Relaxed crystal structures

ZrAl8C7 (R-3m), relaxed in r2SCAN+rVV10:
{"group": "R-3m", "cell": {"a": 3.339, "c": 57.767}, "sites": [["Zr", "3a", 0, 0, 0], ["Al", "6c", 0, 0, 0.1839], ["Al", "6c", 0, 0, 0.2545], ["Al", "6c", 0, 0, 0.3732], ["Al", "6c", 0, 0, 0.4438], ["C", "3b", 0, 0, 0.5], ["C", "6c", 0, 0, 0.217], ["C", "6c", 0, 0, 0.3095], ["C", "6c", 0, 0, 0.4066]]}

Na2ZrAl5Si2 (I4/mmm), relaxed in r2SCAN+rVV10:
{"group": "I4/mmm", "cell": {"a": 4.051, "c": 23.351}, "sites": [["Zr", "2a", 0, 0, 0], ["Al", "2b", 0, 0, 0.5], ["Al", "8g", 0, 0.5, 0.0906], ["Si", "4e", 0, 0, 0.1571], ["Na", "4e", 0, 0, 0.2955]]}

NaZrAl4Si (P4/nmm), no spin, relaxed in r2SCAN+rVV10:
{"group": "P4/nmm", "origin": 2, "cell": {"a": 3.995, "c": 16.259}, "sites": [["Al", "2a", 0.75, 0.25, 0], ["Zr", "2c", 0.25, 0.25, 0.1358], ["Al", "2c", 0.25, 0.25, 0.8661], ["Al", "4f", 0.75, 0.25, 0.2683], ["Si", "2c", 0.25, 0.25, 0.3663], ["Na", "2c", 0.25, 0.25, 0.5653]]}

Zr2Al3C3Bi2 (P63/mmc), relaxed in r2SCAN+rVV10:
{"group": "P6_3/mmc", "cell": {"a": 3.382, "c": 33.779}, "sites": [["C", "2c", "1/3", "2/3", 0.25], ["Al", "2d", "2/3", "1/3", 0.25], ["Al", "4f", "1/3", "2/3", 0.1911], ["C", "4f", "2/3", "1/3", 0.1712], ["Zr", "4e", 0, 0, 0.1286], ["Bi", "4f", "1/3", "2/3", 0.0558]]}

Zr2Al3Pb2C3 (P63/mmc), no spin, relaxed in r2SCAN+rVV10:
{"group": "P6_3/mmc", "cell": {"a": 3.369, "c": 32.265}, "sites": [["C", "2c", "1/3", "2/3", 0.25], ["Al", "2d", "2/3", "1/3", 0.25], ["Al", "4f", "1/3", "2/3", 0.1881], ["C", "4f", "2/3", "1/3", 0.1674], ["Zr", "4e", 0, 0, 0.1221], ["Pb", "4f", "1/3", "2/3", 0.045]]}

Zr6Al6Sn2C9 (P-3m1), relaxed in r2SCAN+rVV10:
{"group": "P-3m1", "cell": {"a": 3.349, "c": 32.317}, "sites": [["C", "1a", 0, 0, 0], ["Zr", "2d", "1/3", "2/3", 0.0403], ["C", "2d", "2/3", "1/3", 0.0883], ["Al", "2c", 0, 0, 0.1097], ["C", "2c", 0, 0, 0.1716], ["Al", "2d", "2/3", "1/3", 0.1721], ["Al", "2c", 0, 0, 0.2337], ["C", "2d", "2/3", "1/3", 0.2546], ["Zr", "2d", "1/3", "2/3", 0.3025], ["C", "2c", 0, 0, 0.3438], ["Zr", "2d", "2/3", "1/3", 0.3816], ["Sn", "2d", "1/3", "2/3", 0.4575]]}

Zr6Al6Sn2C9 (R-3m), no spin, relaxed in r2SCAN+rVV10:
{"group": "R-3m", "cell": {"a": 3.349, "c": 96.53}, "sites": [["C", "3a", 0, 0, 0], ["Zr", "6c", 0, 0, 0.3468], ["C", "6c", 0, 0, 0.6963], ["Al", "6c", 0, 0, 0.0367], ["C", "6c", 0, 0, 0.0574], ["Al", "6c", 0, 0, 0.7241], ["Al", "6c", 0, 0, 0.0782], ["C", "6c", 0, 0, 0.7519], ["Zr", "6c", 0, 0, 0.4346], ["C", "6c", 0, 0, 0.115], ["Zr", "6c", 0, 0, 0.7945], ["Sn", "6c", 0, 0, 0.4854]]}

Zr6Al6C9Sb2 (R-3m), relaxed in r2SCAN+rVV10:
{"group": "R-3m", "cell": {"a": 3.345, "c": 100.988}, "sites": [["C", "3a", 0, 0, 0], ["Zr", "6c", 0, 0, 0.3462], ["C", "6c", 0, 0, 0.6951], ["Al", "6c", 0, 0, 0.035], ["C", "6c", 0, 0, 0.0549], ["Al", "6c", 0, 0, 0.7211], ["Al", "6c", 0, 0, 0.0747], ["C", "6c", 0, 0, 0.7484], ["Zr", "6c", 0, 0, 0.4301], ["C", "6c", 0, 0, 0.1101], ["Zr", "6c", 0, 0, 0.789], ["Sb", "6c", 0, 0, 0.4796]]}

NaZr6Al6C9Sb2 (P-3m1), relaxed in r2SCAN+rVV10:
{"group": "P-3m1", "cell": {"a": 3.361, "c": 34.344}, "sites": [["C", "1a", 0, 0, 0], ["Zr", "2d", "1/3", "2/3", 0.0378], ["C", "2d", "2/3", "1/3", 0.0832], ["Al", "2c", 0, 0, 0.1028], ["C", "2c", 0, 0, 0.1611], ["Al", "2d", "2/3", "1/3", 0.1608], ["Al", "2c", 0, 0, 0.2193], ["C", "2d", "2/3", "1/3", 0.2393], ["Zr", "2d", "1/3", "2/3", 0.2841], ["C", "2c", 0, 0, 0.323], ["Zr", "2d", "2/3", "1/3", 0.3584], ["Sb", "2d", "1/3", "2/3", 0.4268], ["Na", "1b", 0, 0, 0.5]]}

Zr6HgAl6C9Sb2 (P-3m1), relaxed in r2SCAN+rVV10:
{"group": "P-3m1", "cell": {"a": 3.345, "c": 36.059}, "sites": [["C", "1a", 0, 0, 0], ["Zr", "2d", "1/3", "2/3", 0.036], ["C", "2d", "2/3", "1/3", 0.0795], ["Al", "2c", 0, 0, 0.0981], ["C", "2c", 0, 0, 0.1538], ["Al", "2d", "2/3", "1/3", 0.1531], ["Al", "2c", 0, 0, 0.2092], ["C", "2d", "2/3", "1/3", 0.2286], ["Zr", "2d", "1/3", "2/3", 0.2711], ["C", "2c", 0, 0, 0.3081], ["Zr", "2d", "2/3", "1/3", 0.3424], ["Sb", "2d", "1/3", "2/3", 0.4094], ["Hg", "1b", 0, 0, 0.5]]}

Zr6TlAl6C9Sb2 (P-3m1), no spin, relaxed in r2SCAN+rVV10:
{"group": "P-3m1", "cell": {"a": 3.35, "c": 35.84}, "sites": [["C", "1a", 0, 0, 0], ["Zr", "2d", "1/3", "2/3", 0.0362], ["C", "2d", "2/3", "1/3", 0.08], ["Al", "2c", 0, 0, 0.0986], ["C", "2c", 0, 0, 0.1546], ["Al", "2d", "2/3", "1/3", 0.1537], ["Al", "2c", 0, 0, 0.2103], ["C", "2d", "2/3", "1/3", 0.2299], ["Zr", "2d", "1/3", "2/3", 0.2725], ["C", "2c", 0, 0, 0.3099], ["Zr", "2d", "2/3", "1/3", 0.3442], ["Sb", "2d", "1/3", "2/3", 0.4109], ["Tl", "1b", 0, 0, 0.5]]}

Zr6TlAl6C9Sb2 (P-3m1), relaxed in r2SCAN+rVV10:
{"group": "P-3m1", "cell": {"a": 3.35, "c": 35.845}, "sites": [["C", "1a", 0, 0, 0], ["Zr", "2d", "1/3", "2/3", 0.0362], ["C", "2d", "2/3", "1/3", 0.08], ["Al", "2c", 0, 0, 0.0986], ["C", "2c", 0, 0, 0.1546], ["Al", "2d", "2/3", "1/3", 0.1536], ["Al", "2c", 0, 0, 0.2103], ["C", "2d", "2/3", "1/3", 0.2299], ["Zr", "2d", "1/3", "2/3", 0.2725], ["C", "2c", 0, 0, 0.3099], ["Zr", "2d", "2/3", "1/3", 0.3442], ["Sb", "2d", "1/3", "2/3", 0.4109], ["Tl", "1b", 0, 0, 0.5]]}

Zr6TlAl6C9Sb2 (P-3m1), relaxed in r2SCAN:
{"group": "P-3m1", "cell": {"a": 3.356, "c": 36.042}, "sites": [["C", "1a", 0, 0, 0], ["Zr", "2d", "1/3", "2/3", 0.036], ["C", "2d", "2/3", "1/3", 0.0798], ["Al", "2c", 0, 0, 0.0982], ["C", "2c", 0, 0, 0.1539], ["Al", "2d", "2/3", "1/3", 0.1529], ["Al", "2c", 0, 0, 0.2094], ["C", "2d", "2/3", "1/3", 0.2289], ["Zr", "2d", "1/3", "2/3", 0.2714], ["C", "2c", 0, 0, 0.3086], ["Zr", "2d", "2/3", "1/3", 0.3427], ["Sb", "2d", "1/3", "2/3", 0.4092], ["Tl", "1b", 0, 0, 0.5]]}

Zr6TlAl6C9Sb2 (R-3m), no spin, relaxed in r2SCAN+rVV10:
{"group": "R-3m", "cell": {"a": 3.348, "c": 108.591}, "sites": [["C", "3a", 0, 0, 0], ["Zr", "6c", 0, 0, 0.3453], ["C", "6c", 0, 0, 0.6931], ["Al", "6c", 0, 0, 0.0325], ["C", "6c", 0, 0, 0.051], ["Al", "6c", 0, 0, 0.7173], ["Al", "6c", 0, 0, 0.0694], ["C", "6c", 0, 0, 0.7426], ["Zr", "6c", 0, 0, 0.4233], ["C", "6c", 0, 0, 0.1023], ["Zr", "6c", 0, 0, 0.7803], ["Sb", "6c", 0, 0, 0.4689], ["Tl", "3b", 0, 0, 0.5]]}

Zr6HgAl6C9Sb2 (R-3m), relaxed in r2SCAN+rVV10:
{"group": "R-3m", "cell": {"a": 3.344, "c": 109.322}, "sites": [["C", "3a", 0, 0, 0], ["Zr", "6c", 0, 0, 0.3452], ["C", "6c", 0, 0, 0.6929], ["Al", "6c", 0, 0, 0.0324], ["C", "6c", 0, 0, 0.0507], ["Al", "6c", 0, 0, 0.7171], ["Al", "6c", 0, 0, 0.069], ["C", "6c", 0, 0, 0.7421], ["Zr", "6c", 0, 0, 0.4228], ["C", "6c", 0, 0, 0.1017], ["Zr", "6c", 0, 0, 0.7796], ["Sb", "6c", 0, 0, 0.4684], ["Hg", "3b", 0, 0, 0.5]]}

Zr6TlAl6C9Sb2 (P-3m1), relaxed in r2SCAN+rVV10:
{"group": "P-3m1", "cell": {"a": 3.34, "c": 36.366}, "sites": [["C", "1a", 0, 0, 0], ["Zr", "2d", "1/3", "2/3", 0.0358], ["C", "2d", "2/3", "1/3", 0.0788], ["Al", "2c", 0, 0, 0.0975], ["C", "2c", 0, 0, 0.1526], ["Al", "2d", "2/3", "1/3", 0.1523], ["Al", "2c", 0, 0, 0.2077], ["C", "2d", "2/3", "1/3", 0.2268], ["Zr", "2d", "1/3", "2/3", 0.2692], ["C", "2c", 0, 0, 0.3054], ["Zr", "2d", "2/3", "1/3", 0.3401], ["Sb", "2c", 0, 0, 0.4073], ["Tl", "1b", 0, 0, 0.5]]}
